Relaxed structures from a DFT study of these cases:
- MoO2Cl2 adsorbed on a full inhibitor layer of butanoic acid (bound by nPrCOOH + OH* → C4H7O2* + H2O; 3.4 per nm²) on amorphous SiO2 with 4.1 OH per nm²
- the reaction O-H* + MoO2Cl2 → O-MoO2Cl* + HCl at a full inhibitor layer of butanoic acid (bound by nPrCOOH + OH* → C4H7O2* + H2O; 3.4 per nm²) on amorphous SiO2 with 4.1 OH per nm²
- the reaction [C4H7O2]* + MoO2Cl2 → Cl* + [C4H7O2]MoO2Cl at a full inhibitor layer of butanoic acid (bound by nPrCOOH + OH* → C4H7O2* + H2O; 3.4 per nm²) on amorphous SiO2 with 4.1 OH per nm²
- MoO2Cl2 adsorbed on a full inhibitor layer of butanoic acid (bound by nPrCOOH + OH* → C4H7O2* + H2O; 3.4 per nm²), less one molecule per cell, on amorphous SiO2 with 4.1 OH per nm²
- the reaction O-H* + MoO2Cl2 → O-MoO2Cl* + HCl at a full inhibitor layer of butanoic acid (bound by nPrCOOH + OH* → C4H7O2* + H2O; 3.4 per nm²), less one molecule per cell, on amorphous SiO2 with 4.1 OH per nm²
- the reaction [C4H7O2]* + MoO2Cl2 → Cl* + [C4H7O2]MoO2Cl at a full inhibitor layer of butanoic acid (bound by nPrCOOH + OH* → C4H7O2* + H2O; 3.4 per nm²), less one molecule per cell, on amorphous SiO2 with 4.1 OH per nm²

They can include metastable forms and reference structures, such as a clean host or a free molecule. Learned potentials proposed many of the starting structures, and made any amorphous part.

A slab (C20Cl2H42MoO67Si29), relaxed in r2SCAN+rVV10 with the first 34 atoms held:
161
Lattice="12.0481 0 0 -0.1842 12.0409 0 0 0 30" pbc="T T F"
H 6.495 8.504 6
H 1.397 2.37 6.221
H 5.891 4.253 6.189
H 11.44 11.547 6.236
O 0.269 11.591 6.618
O 0.771 2.226 6.933
O 8.161 3.645 7.092
H 10.633 4.226 7.212
Si 6.606 3.958 7.436
Si 6.571 8.685 7.449
Si 0.771 0.764 7.654
O 7.192 10.182 7.744
H 2.94 4.14 7.884
Si 9.444 3.98 8.027
O 5.941 2.668 8.148
O 7.549 7.546 8.092
O 5.076 8.57 8.086
O 2.237 0.405 8.21
O 6.488 5.182 8.481
O 9.145 0.083 8.704
O 11.695 0.874 8.784
O 9.067 5.368 8.81
O 3.884 10.753 8.875
O 9.703 2.679 8.951
Si 7.654 6.183 8.968
Si 7.948 10.878 9.001
Si 3.326 0.06 9.346
Si 10.2 1.178 9.301
Si 4.285 9.267 9.312
O 8.806 9.659 9.647
O 2.968 8.441 9.835
O 6.863 11.426 10.101
O 5.329 9.28 10.562
O 2.308 11.819 10.685
Si 3.003 4.31 9.327
O 2.997 5.901 9.475
O 4.467 1.169 9.66
Si 5.354 2.523 9.673
O 4.37 3.755 9.983
O 1.786 3.619 10.142
O 7.336 6.409 10.538
Si 2.832 7.033 10.585
O 10.291 1.071 10.904
O 6.479 2.642 10.857
Si 9.214 9.475 11.207
O 1.369 6.838 11.262
O 11.68 3.26 11.466
O 10.705 10.004 11.451
Si 1.241 3.336 11.64
O 4.111 7.033 11.598
O 9 3.187 11.707
O 9.009 7.964 11.724
Si 7.113 11.471 11.712
Si 10.403 2.374 11.869
Si 4.958 8.405 11.915
Si 7.578 2.467 12.041
Si 7.678 7.067 11.966
Si 1.996 0.314 12.126
O 7.86 0.879 12.131
O 8.231 10.393 12.083
O 1.922 1.953 12.19
O 0.298 11.869 12.33
O 6.402 7.947 12.483
O 1.524 4.621 12.619
Si 1.055 6.181 12.715
O 5.889 11.157 12.718
O 3.949 9.267 12.832
Si 11.42 10.631 12.755
H 3.914 3.75 13.139
O 7.997 5.974 13.132
O 11.565 6.261 13.27
O 0.265 9.403 13.286
O 2.724 11.637 13.261
O 10.653 1.888 13.379
O 7.249 2.889 13.587
H 5.516 5.527 13.586
O 1.832 7.194 13.729
O 10.33 11.282 13.794
Si 3.356 10.287 13.943
C 3.825 3.585 14.217
Si 10.275 0.718 14.414
H 2.842 3.154 14.409
Si 1.12 8.539 14.355
Si 5.932 11.289 14.358
H 4.565 2.846 14.514
O 6.199 0.806 14.696
C 5.375 5.479 14.674
H 3.245 5.615 14.709
Si 8.209 6.335 14.713
Si 11.119 6.734 14.771
O 9.586 7.205 14.78
Si 7.373 1.877 14.873
O 2.286 9.502 14.871
O 7.241 10.458 14.919
O 4.545 10.731 14.917
O 8.797 1.07 14.954
H 6.157 4.808 15.043
C 4.012 4.889 14.977
C 5.619 6.871 15.192
O 6.941 7.268 15.18
O -0.001 7.931 15.365
O 4.78 7.64 15.561
O 11.294 0.959 15.702
O 11.467 5.425 15.731
O 8.397 5.155 15.805
O 0.146 11.041 16
H 3.936 4.709 16.051
H 9.585 10.266 16.053
C 0.24 0.165 16.261
O 7.145 2.59 16.316
H 8.658 8.836 16.341
C 7.502 10.557 16.261
H 1.815 1.514 16.55
H 1.963 6.184 16.686
C 8.764 9.872 16.663
O 4.94 2.469 16.812
H 10.493 2.026 16.857
H 2.621 10.694 16.957
O 6.746 11.153 16.99
C 11.379 5.468 17.071
H 3.776 0.108 17.205
C 1.109 0.96 17.186
C 6.072 2.365 17.181
H 0.88 4.057 17.292
O 10.395 5.935 17.622
H 0.482 1.715 17.664
O 6.445 5.004 17.748
Mo 8.052 5.512 17.703
C 1.679 6.012 17.727
C 2.902 11.451 17.685
C 0.54 4.974 17.78
Cl 10.06 2.747 17.855
O 7.921 7.168 17.884
H 1.32 6.967 18.121
H 10.477 11.598 18.145
C 1.868 0.139 18.228
H 3.226 4.552 18.171
C 9.062 9.957 18.153
H 8.98 0.063 18.331
H 3.718 6.225 18.415
H 9.827 9.212 18.385
H 6.745 0.904 18.483
C 2.885 5.53 18.521
H 3.446 10.95 18.488
C 6.512 1.975 18.551
C 9.52 11.335 18.603
H 8.167 9.664 18.704
H 0.99 11.474 18.696
H 7.453 2.471 18.792
H 0.266 4.755 18.812
H 2.176 0.836 19.013
H 4.533 1.719 19.329
C 5.455 2.231 19.614
H 5.227 3.301 19.633
H 2.647 5.44 19.583
H 9.657 11.376 19.685
Cl 8.667 4.774 19.802
H 6.137 0.694 20.982
C 5.924 1.766 20.984
H 6.836 2.286 21.283
H 5.167 1.955 21.747

A slab (C20ClH41MoO67Si29), relaxed in r2SCAN+rVV10 with the first 34 atoms held:
159
Lattice="12.0481 0 0 -0.1842 12.0409 0 0 0 30" pbc="T T F"
H 6.495 8.504 6
H 1.397 2.37 6.221
H 5.891 4.253 6.189
H 11.44 11.547 6.235
O 0.269 11.591 6.618
O 0.771 2.226 6.933
O 8.161 3.645 7.092
H 10.633 4.226 7.212
Si 6.606 3.958 7.436
Si 6.571 8.685 7.449
Si 0.771 0.764 7.654
O 7.192 10.182 7.744
H 2.94 4.14 7.884
Si 9.444 3.98 8.027
O 5.941 2.668 8.148
O 7.549 7.546 8.092
O 5.076 8.57 8.086
O 2.237 0.405 8.21
O 6.488 5.182 8.481
O 9.145 0.083 8.704
O 11.695 0.874 8.784
O 9.067 5.368 8.81
O 3.884 10.753 8.875
O 9.703 2.679 8.951
Si 7.654 6.183 8.968
Si 7.948 10.878 9.001
Si 3.326 0.06 9.346
Si 10.2 1.178 9.301
Si 4.285 9.267 9.312
O 8.806 9.659 9.647
O 2.968 8.441 9.835
O 6.863 11.426 10.101
O 5.329 9.28 10.562
O 2.308 11.819 10.685
Si 3.016 4.307 9.323
O 3.052 5.9 9.451
O 4.474 1.16 9.658
Si 5.361 2.513 9.676
O 4.371 3.738 9.992
O 1.782 3.638 10.131
O 7.308 6.435 10.522
Si 2.852 7.024 10.562
O 10.288 1.076 10.906
O 6.48 2.619 10.869
O 1.374 6.816 11.194
Si 9.2 9.469 11.208
O 11.662 3.265 11.449
O 10.683 10.01 11.45
Si 1.223 3.34 11.621
O 4.112 7.031 11.597
O 9.007 7.956 11.724
Si 7.103 11.463 11.717
O 8.989 3.176 11.754
Si 10.402 2.369 11.884
Si 4.958 8.402 11.919
Si 7.669 7.07 11.953
Si 1.976 0.313 12.117
O 7.889 0.856 12.129
Si 7.572 2.436 12.061
O 8.191 10.355 12.087
O 1.897 1.952 12.167
O 0.28 11.862 12.311
O 6.396 7.937 12.506
O 1.504 4.625 12.6
Si 1.043 6.191 12.65
O 5.877 11.212 12.745
O 3.954 9.274 12.831
Si 11.398 10.635 12.755
H 3.939 3.643 13.039
O 7.999 5.924 13.051
O 11.544 6.309 13.157
O 0.233 9.405 13.294
O 2.695 11.633 13.259
O 10.687 1.893 13.392
O 7.199 2.808 13.612
H 5.675 5.346 13.621
O 1.818 7.202 13.668
O 10.313 11.289 13.787
Si 3.329 10.283 13.935
C 3.779 3.542 14.117
H 2.776 3.144 14.267
Si 1.091 8.519 14.336
Si 10.328 0.724 14.441
H 3.294 5.636 14.396
Si 5.918 11.263 14.39
H 4.484 2.803 14.493
Si 8.266 6.089 14.646
C 5.389 5.346 14.68
Si 11.173 6.625 14.721
C 3.957 4.881 14.814
O 9.618 6.966 14.848
O 6.244 0.748 14.857
Si 7.42 1.839 14.917
O 2.262 9.482 14.856
O 7.202 10.362 14.9
O 4.505 10.742 14.92
O 8.841 1.061 14.976
H 6.055 4.629 15.167
C 5.701 6.713 15.214
O 7.053 6.98 15.298
O -0.008 7.855 15.336
O 8.492 4.699 15.434
O 11.671 5.265 15.476
O 4.913 7.551 15.541
O 11.374 0.919 15.691
H 3.718 4.792 15.874
H 9.502 10.097 16.012
O -0.01 10.908 16.098
H 8.639 8.622 16.305
C 7.411 10.302 16.254
C 0.115 0.036 16.372
O 7.232 2.536 16.404
H 1.684 3.784 16.467
C 11.713 4.396 16.474
H 1.886 6.19 16.64
C 8.706 9.664 16.628
O 5.02 2.908 16.733
O 10.74 3.731 16.782
H 2.5 10.651 16.923
H 1.493 1.481 17
O 6.592 10.748 17.019
C 6.016 2.401 17.14
C 0.991 4.291 17.151
H 3.536 0.099 17.327
Mo 8.608 4.593 17.375
C 0.847 0.735 17.478
C 1.584 5.653 17.541
O 9.444 6.009 17.739
C 2.741 11.331 17.737
O 7.024 4.945 17.827
H 6.118 0.543 18.033
H 0.094 1.312 18.026
H 0.861 3.654 18.025
H 3.539 4.832 18.029
H 0.813 6.259 18.027
C 9.02 9.756 18.115
H 10.141 11.611 18.062
H 9.891 9.126 18.311
C 6.154 1.588 18.372
H 8.428 11.825 18.412
C 1.478 11.872 18.393
C 2.777 5.478 18.471
H 3.357 10.782 18.451
C 9.288 11.179 18.589
H 3.241 6.44 18.686
H 8.187 9.328 18.678
H 0.848 11.046 18.735
H 7.149 1.727 18.793
H 4.085 1.76 18.919
Cl 9.163 3.139 19.088
H 1.923 0.412 19.283
C 5.062 1.87 19.395
H 2.471 5.028 19.419
H 5.137 2.914 19.715
H 9.513 11.205 19.657
H 4.905 11.934 20.279
C 5.179 0.936 20.59
H 6.147 1.051 21.084
H 4.401 1.137 21.328

A slab (C20Cl2H42MoO67Si29), relaxed in r2SCAN+rVV10 with the first 34 atoms held:
161
Lattice="12.0481 0 0 -0.1842 12.0409 0 0 0 30" pbc="T T F"
H 6.495 8.504 6
H 1.397 2.37 6.221
H 5.891 4.253 6.189
H 11.44 11.547 6.235
O 0.269 11.591 6.618
O 0.771 2.226 6.933
O 8.161 3.645 7.092
H 10.633 4.226 7.212
Si 6.606 3.958 7.436
Si 6.571 8.685 7.449
Si 0.771 0.764 7.654
O 7.192 10.182 7.744
H 2.94 4.14 7.884
Si 9.444 3.98 8.027
O 5.941 2.668 8.148
O 7.549 7.546 8.092
O 5.076 8.57 8.086
O 2.237 0.405 8.21
O 6.488 5.182 8.481
O 9.145 0.083 8.704
O 11.695 0.874 8.784
O 9.067 5.368 8.81
O 3.884 10.753 8.875
O 9.703 2.679 8.951
Si 7.654 6.183 8.968
Si 7.948 10.878 9.001
Si 3.326 0.06 9.346
Si 10.2 1.178 9.301
Si 4.285 9.267 9.312
O 8.806 9.659 9.647
O 2.968 8.441 9.835
O 6.863 11.426 10.101
O 5.329 9.28 10.562
O 2.308 11.819 10.685
Si 3.005 4.291 9.324
O 3.019 5.886 9.461
O 4.474 1.16 9.658
Si 5.353 2.516 9.656
O 4.366 3.739 9.994
O 1.784 3.58 10.118
O 7.317 6.44 10.531
Si 2.844 7.023 10.561
O 6.531 2.646 10.771
O 10.313 1.088 10.907
O 1.371 6.809 11.214
Si 9.202 9.473 11.216
O 11.712 3.267 11.524
O 10.689 9.981 11.494
Si 1.278 3.304 11.634
O 4.11 7.034 11.589
O 8.996 7.963 11.741
Si 7.101 11.473 11.715
O 9.032 3.17 11.764
Si 10.443 2.358 11.918
Si 4.955 8.404 11.924
Si 7.585 2.461 11.979
Si 7.656 7.084 11.97
Si 1.983 0.287 12.129
O 7.875 0.878 12.091
O 8.197 10.374 12.09
O 1.945 1.927 12.202
O 0.293 11.812 12.277
O 6.389 7.948 12.521
O 1.667 4.598 12.571
Si 1.125 6.138 12.669
Si 11.411 10.619 12.796
O 5.881 11.214 12.751
O 3.973 9.259 12.87
O 7.964 5.96 13.09
O 2.741 11.607 13.229
O 11.665 6.146 13.273
O 10.741 1.832 13.411
O 0.218 9.374 13.371
O 7.057 2.876 13.46
O 1.893 7.181 13.66
H 3.588 5.206 13.77
O 10.311 11.261 13.829
H 4.217 2.806 13.919
Si 3.337 10.284 13.957
H 5.271 5.002 14.129
Si 1.145 8.475 14.345
Si 10.247 0.708 14.447
Si 5.882 11.352 14.39
C 4.265 4.834 14.538
O 9.175 4.238 14.639
Si 8.581 5.725 14.556
O 6.131 0.865 14.759
O 8.716 1.084 14.809
Si 7.334 1.926 14.76
H 1.867 3.405 14.802
C 4.048 3.358 14.847
Si 11.329 6.479 14.843
O 9.752 6.797 14.919
O 2.288 9.462 14.884
O 4.508 10.756 14.95
O 7.148 10.484 14.993
O 0.695 12.012 15.154
C 2.68 3.019 15.418
O 0.109 7.774 15.39
H 2.561 1.936 15.479
H 4.814 3.029 15.55
H 9.341 3.883 15.55
O 4.085 7.023 15.533
O 11.792 5.15 15.673
C 4.165 5.748 15.693
H 9.431 9.838 15.808
O 10.999 0.811 15.917
Cl 7.194 6.087 16.02
C 0.224 0.37 16.09
O 7.15 2.778 16.145
C 7.553 10.678 16.285
H 2.555 3.426 16.421
C 8.727 9.829 16.647
H 8.369 8.793 16.709
O 4.195 5.372 16.908
C 11.826 4.755 16.984
O 7.011 11.471 17.012
H 2.776 0.097 17.056
O 9.098 3.343 17.094
C 7.944 2.984 17.212
O 0.199 3.669 17.253
O 5.213 8.697 17.418
H 11.37 9.551 17.44
H 1.702 10.679 17.403
C 0.702 0.432 17.501
Mo 4.109 7.435 17.572
H 0.798 1.496 17.745
H 10.281 6.005 17.689
C 1.824 11.72 17.713
H 11.889 6.684 17.845
O 2.568 8.077 17.786
C 9.381 10.274 17.946
H 9.613 11.34 17.872
C 11.314 5.758 17.973
H 11.952 0.058 18.151
C 10.637 9.473 18.248
H 10.398 8.415 18.366
H 6.775 1.781 18.456
C 7.23 2.777 18.505
H 6.39 3.483 18.5
H 8.66 10.179 18.762
H 9.847 1.852 19.009
H 11.116 9.808 19.17
C 2.288 11.778 19.16
H 3.227 11.239 19.287
C 11.378 5.253 19.405
H 2.628 0.769 19.484
H 10.869 4.288 19.453
Cl 4.663 6.516 19.587
C 8.112 2.94 19.733
H 8.594 3.922 19.7
H 0.374 5.059 19.664
H 1.551 11.327 19.83
H 8.688 0.858 19.9
C 9.162 1.842 19.859
H 9.715 6.434 20.15
C 10.763 6.234 20.391
H 11.291 7.19 20.383
H 7.468 2.94 20.615
H 9.753 1.969 20.767
H 10.8 5.843 21.409

A slab (C16ClH35O63Si29), relaxed in r2SCAN+rVV10 with the first 34 atoms held:
144
Lattice="12.0481 0 0 -0.1842 12.0409 0 0 0 30" pbc="T T F"
H 6.495 8.504 6
H 1.397 2.37 6.221
H 5.891 4.253 6.189
H 11.44 11.547 6.235
O 0.269 11.591 6.618
O 0.771 2.226 6.933
O 8.161 3.645 7.092
H 10.633 4.226 7.212
Si 6.606 3.958 7.436
Si 6.571 8.685 7.449
Si 0.771 0.764 7.654
O 7.192 10.182 7.744
H 2.94 4.14 7.884
Si 9.444 3.98 8.027
O 5.941 2.668 8.148
O 7.549 7.546 8.092
O 5.076 8.57 8.086
O 2.237 0.405 8.21
O 6.488 5.182 8.481
O 9.145 0.083 8.704
O 11.695 0.874 8.784
O 9.067 5.368 8.81
O 3.884 10.753 8.875
O 9.703 2.679 8.951
Si 7.654 6.183 8.968
Si 7.948 10.878 9.001
Si 3.326 0.06 9.346
Si 10.2 1.178 9.301
Si 4.285 9.267 9.312
O 8.806 9.659 9.647
O 2.968 8.441 9.835
O 6.863 11.426 10.101
O 5.329 9.28 10.562
O 2.308 11.819 10.685
Si 3.005 4.295 9.328
O 3.017 5.891 9.453
O 4.473 1.161 9.658
Si 5.352 2.517 9.656
O 4.371 3.743 9.988
O 1.794 3.596 10.15
O 7.314 6.451 10.523
Si 2.859 7.02 10.565
O 6.535 2.64 10.767
O 10.316 1.092 10.908
Si 9.201 9.478 11.216
O 1.409 6.794 11.258
O 11.723 3.264 11.546
O 10.685 9.995 11.498
O 4.138 7.028 11.575
Si 1.293 3.306 11.668
O 9.008 7.966 11.735
Si 7.1 11.477 11.713
O 9.031 3.173 11.766
Si 10.444 2.363 11.918
Si 4.973 8.395 11.922
Si 7.584 2.462 11.978
Si 7.672 7.08 11.96
Si 1.988 0.282 12.133
O 7.881 0.878 12.093
O 8.19 10.374 12.091
O 1.955 1.918 12.215
O 0.295 11.815 12.29
O 6.41 7.948 12.521
O 1.677 4.579 12.631
Si 1.158 6.122 12.712
O 5.868 11.23 12.74
Si 11.411 10.622 12.8
O 3.989 9.229 12.891
O 8.013 5.933 13.039
O 2.739 11.576 13.225
O 11.671 6.168 13.268
O 10.718 1.834 13.415
O 0.219 9.376 13.376
O 7.047 2.867 13.46
O 1.906 7.173 13.714
O 10.319 11.263 13.846
Si 3.335 10.263 13.96
Si 10.229 0.712 14.45
Si 1.13 8.469 14.357
Si 5.868 11.359 14.376
Si 8.528 5.706 14.544
O 9.125 4.221 14.672
O 6.112 0.864 14.777
O 8.694 1.072 14.821
Si 7.316 1.928 14.761
Si 11.301 6.476 14.831
O 9.717 6.757 14.945
O 2.279 9.455 14.899
O 7.154 10.488 14.949
O 4.51 10.739 14.951
O 0.899 0.069 15.186
O 0.068 7.78 15.392
H 9.297 3.892 15.589
O 11.811 5.146 15.637
H 9.457 9.881 15.736
Cl 7.005 6.093 15.847
O 10.975 0.836 15.923
C 0.217 0.45 16.107
O 7.138 2.759 16.163
C 7.542 10.619 16.246
H 8.449 8.756 16.593
C 8.756 9.81 16.573
C 11.927 4.751 16.933
O 6.948 11.328 17.023
H 2.757 0.485 17.091
O 9.079 3.312 17.135
C 7.939 2.899 17.23
O 0.501 3.761 17.193
H 11.392 9.543 17.405
H 1.885 10.965 17.448
C 0.661 0.544 17.529
H 10.206 5.784 17.605
H 0.611 1.604 17.801
H 9.614 11.304 17.836
C 1.868 12.015 17.752
C 11.241 5.631 17.936
H 11.72 6.617 17.881
C 9.389 10.235 17.889
H 11.959 0.044 18.152
C 10.647 9.441 18.199
H 10.416 8.379 18.292
H 6.888 1.517 18.387
C 7.264 2.539 18.513
H 6.371 3.171 18.575
H 8.658 10.12 18.693
H 9.905 1.69 18.924
H 11.104 9.767 19.136
C 2.494 0.113 19.201
H 10.849 4.07 19.333
C 11.28 5.073 19.348
H 3.306 11.738 19.349
H 2.518 1.163 19.503
C 8.15 2.67 19.742
H 0.273 4.953 19.656
H 8.82 0.613 19.809
C 9.25 1.617 19.794
H 8.587 3.672 19.763
H 1.625 11.633 19.876
H 9.49 6.094 20.033
C 10.534 5.963 20.332
H 10.985 6.956 20.389
H 7.517 2.587 20.629
H 9.865 1.735 20.688
H 10.541 5.535 21.335

A slab (C16Cl2H36MoO66Si29), relaxed in r2SCAN+rVV10 with the first 34 atoms held:
150
Lattice="12.0481 0 0 -0.1842 12.0409 0 0 0 27.5" pbc="T T F"
H 6.495 8.504 6
H 1.397 2.37 6.221
H 5.891 4.253 6.189
H 11.44 11.547 6.235
O 0.269 11.591 6.618
O 0.771 2.226 6.933
O 8.161 3.645 7.092
H 10.633 4.226 7.212
Si 6.606 3.958 7.436
Si 6.571 8.685 7.449
Si 0.771 0.764 7.654
O 7.192 10.182 7.743
H 2.94 4.14 7.884
Si 9.444 3.98 8.027
O 5.941 2.668 8.148
O 7.549 7.546 8.092
O 5.076 8.57 8.086
O 2.237 0.405 8.21
O 6.488 5.182 8.481
O 9.145 0.083 8.704
O 11.695 0.874 8.784
O 9.067 5.368 8.81
O 3.884 10.753 8.875
O 9.703 2.679 8.951
Si 7.654 6.183 8.968
Si 7.948 10.878 9
Si 3.326 0.06 9.347
Si 10.2 1.178 9.301
Si 4.285 9.267 9.312
O 8.806 9.659 9.647
O 2.968 8.441 9.835
O 6.863 11.426 10.101
O 5.329 9.28 10.562
O 2.308 11.819 10.685
Si 3.014 4.296 9.331
O 3.013 5.892 9.466
O 4.469 1.163 9.658
Si 5.358 2.514 9.657
O 4.383 3.747 9.988
O 1.808 3.592 10.158
O 7.301 6.462 10.512
Si 2.854 7.023 10.576
O 6.545 2.618 10.76
O 10.34 1.106 10.905
Si 9.188 9.479 11.222
O 1.409 6.788 11.283
O 10.659 10.024 11.523
O 11.738 3.284 11.553
O 4.132 7.035 11.586
Si 1.308 3.309 11.675
O 9.015 7.961 11.729
Si 7.108 11.496 11.71
O 9.037 3.186 11.75
Si 10.45 2.382 11.909
Si 4.989 8.39 11.924
Si 7.599 2.456 11.974
Si 7.684 7.062 11.952
Si 1.988 0.281 12.133
O 7.939 0.877 12.068
O 8.149 10.348 12.096
O 1.963 1.918 12.227
O 0.291 11.83 12.307
O 6.422 7.931 12.523
O 1.712 4.574 12.647
Si 1.176 6.114 12.743
O 5.867 11.316 12.746
Si 11.392 10.649 12.824
O 4.029 9.24 12.907
O 8.046 5.886 12.982
O 2.746 11.577 13.222
O 11.707 6.098 13.344
O 10.718 1.857 13.406
O 7.034 2.852 13.435
O 0.214 9.4 13.38
O 1.906 7.191 13.731
O 10.291 11.296 13.86
Si 3.349 10.269 13.963
Si 1.119 8.491 14.364
Si 5.863 11.426 14.376
Si 10.201 0.755 14.451
Si 8.509 5.666 14.508
O 9.08 4.176 14.683
O 8.681 1.125 14.842
Si 7.308 2.03 14.823
O 6.142 0.89 14.873
Si 11.277 6.487 14.872
O 9.688 6.732 14.917
O 2.29 9.461 14.896
O 7.151 10.487 14.913
O 4.521 10.769 14.953
O 0.711 12.012 15.2
H 2.581 2.066 15.334
O 7.155 6.064 15.366
H 4.664 6.537 15.383
O 0.039 7.812 15.384
H 9.518 3.973 15.549
O 11.74 5.255 15.844
H 8.68 8.756 15.797
O 11.032 0.934 15.874
C 0.286 0.605 16.029
O 7.094 2.979 16.104
H 4.62 4.944 16.104
H 9.57 10.184 16.228
C 7.513 10.466 16.187
H 2.401 6.041 16.349
C 4.569 6.012 16.336
C 2.903 2.244 16.363
H 3.993 2.271 16.367
C 8.68 9.595 16.498
H 2.541 3.234 16.662
C 7.102 6.051 16.717
H 6.655 2.556 16.857
O 10.394 3.853 16.946
H 2.789 0.191 17.003
C 11.294 4.656 16.977
C 3.234 6.347 16.984
O 6.901 11.145 17.005
C 5.736 6.384 17.245
H 3.141 7.422 17.163
C 0.863 1.085 17.328
C 2.386 1.161 17.303
O 8.078 5.835 17.393
H 5.729 7.468 17.43
H 0.399 2.044 17.575
H 10.014 7.406 17.587
H 3.128 5.842 17.948
H 10.927 8.885 17.941
C 8.77 9.131 17.947
H 0.511 0.384 18.095
H 1.022 4.624 18.077
O 5.861 1.414 18.181
C 0.009 5.028 18.204
H 5.652 5.914 18.227
H 0.144 6.116 18.201
C 10.03 8.313 18.193
H 7.888 8.535 18.198
H 2.744 1.349 18.318
Cl 8.988 0.725 18.512
H 8.764 10.001 18.608
Mo 6.786 0.23 18.958
H 10.096 8.012 19.239
Cl 5.346 10.363 19.272
H 11.304 3.448 19.441
C 11.42 4.533 19.491
H 10.407 4.939 19.562
O 6.8 0.702 20.566
H 1.203 4.506 20.653
C 0.196 4.927 20.707
H 0.296 6.012 20.783
H 11.784 4.57 21.628

A slab (C16Cl2H36MoO66Si29), relaxed in r2SCAN+rVV10 with the first 34 atoms held:
150
Lattice="12.0481 0 0 -0.1842 12.0409 0 0 0 27.5" pbc="T T F"
H 6.495 8.504 6
H 1.397 2.37 6.221
H 5.891 4.253 6.189
H 11.44 11.547 6.235
O 0.269 11.591 6.618
O 0.771 2.226 6.933
O 8.161 3.645 7.092
H 10.633 4.226 7.212
Si 6.606 3.958 7.436
Si 6.571 8.685 7.449
Si 0.771 0.764 7.654
O 7.192 10.182 7.743
H 2.94 4.14 7.884
Si 9.444 3.98 8.027
O 5.941 2.668 8.148
O 7.549 7.546 8.092
O 5.076 8.57 8.086
O 2.237 0.405 8.21
O 6.488 5.182 8.481
O 9.145 0.083 8.704
O 11.695 0.874 8.784
O 9.067 5.368 8.81
O 3.884 10.753 8.875
O 9.703 2.679 8.951
Si 7.654 6.183 8.968
Si 7.948 10.878 9
Si 3.326 0.06 9.347
Si 10.2 1.178 9.301
Si 4.285 9.267 9.312
O 8.806 9.659 9.647
O 2.968 8.441 9.835
O 6.863 11.426 10.101
O 5.329 9.28 10.562
O 2.308 11.819 10.685
Si 3.009 4.298 9.33
O 3.031 5.894 9.455
O 4.472 1.161 9.656
Si 5.356 2.514 9.658
O 4.372 3.739 9.99
O 1.793 3.619 10.162
O 7.312 6.45 10.522
Si 2.866 7.021 10.567
O 6.535 2.631 10.769
O 10.323 1.094 10.905
Si 9.192 9.479 11.219
O 1.416 6.796 11.26
O 10.675 10.004 11.498
O 11.718 3.271 11.553
O 4.138 7.034 11.584
Si 1.286 3.318 11.674
O 9.009 7.963 11.739
Si 7.096 11.485 11.714
O 9.03 3.177 11.755
Si 10.437 2.364 11.917
Si 4.981 8.398 11.926
Si 7.586 2.459 11.986
Si 7.677 7.069 11.959
Si 1.979 0.291 12.127
O 7.903 0.877 12.084
O 8.166 10.359 12.09
O 1.953 1.929 12.217
O 0.281 11.838 12.286
O 6.412 7.93 12.529
O 1.658 4.588 12.654
Si 1.153 6.139 12.716
O 5.854 11.268 12.733
Si 11.398 10.641 12.797
O 4.001 9.24 12.894
O 8.03 5.904 13.022
O 2.726 11.59 13.224
O 11.661 6.206 13.26
O 10.706 1.832 13.413
O 0.231 9.4 13.353
O 7.057 2.881 13.456
O 1.896 7.184 13.73
O 10.282 11.267 13.825
Si 3.344 10.283 13.954
Si 10.182 0.711 14.44
Si 1.127 8.503 14.351
Si 5.871 11.397 14.374
Si 8.595 5.644 14.495
O 9.25 4.18 14.635
O 6.101 0.895 14.786
O 8.667 1.089 14.829
Si 7.294 1.984 14.812
Si 11.298 6.532 14.82
O 9.706 6.75 14.938
O 2.291 9.467 14.893
O 7.147 10.492 14.909
O 4.506 10.774 14.945
O 0.649 11.916 15.199
O 0.046 7.837 15.385
H 9.712 3.998 15.47
O 7.249 5.883 15.472
O 11.841 5.214 15.618
H 2.859 1.366 15.819
H 4.686 5.901 15.793
H 9.475 9.96 15.842
O 10.981 0.848 15.886
H 5.903 8.071 15.908
C 0.199 0.41 16.077
O 7.129 2.931 16.095
H 4.194 8.353 16.203
H 8.414 8.652 16.24
C 7.5 10.549 16.229
C 8.676 9.675 16.535
C 5.083 7.866 16.6
H 1.943 4.578 16.839
C 11.912 4.661 16.843
C 7.291 5.638 16.761
C 4.854 6.37 16.766
C 3.058 1.386 16.892
H 7.642 2.741 16.904
H 4.116 1.159 17.03
O 6.908 11.25 17.008
O 11.001 3.967 17.241
H 2.883 2.403 17.255
O 8.389 5.401 17.282
H 2.221 11.416 17.292
H 3.95 6.204 17.355
C 0.689 0.646 17.47
C 1.164 4.934 17.526
C 5.994 5.66 17.487
H 1.278 6.026 17.537
C 2.181 0.387 17.638
H 5.761 4.599 17.647
H 5.319 8.341 17.555
H 0.4 1.664 17.753
C 9.123 9.737 17.988
H 10.088 9.229 18.066
H -0.094 12.037 18.12
O 8.59 3.051 18.32
H 9.283 10.784 18.264
H 6.176 6.076 18.481
H 2.415 0.415 18.705
H 7.958 8.05 18.679
H 1.149 3.271 18.886
H 3.497 4.204 18.856
C 1.329 4.348 18.915
C 8.13 9.096 18.948
H 7.177 9.624 18.934
Cl 10.439 6.417 18.998
Mo 9.098 4.455 19.146
C 2.711 4.634 19.482
H 0.564 4.766 19.57
H 2.887 5.71 19.555
O 7.767 4.96 20.025
H 8.511 9.104 19.97
H 2.82 4.214 20.482
Cl 10.418 3.521 20.747
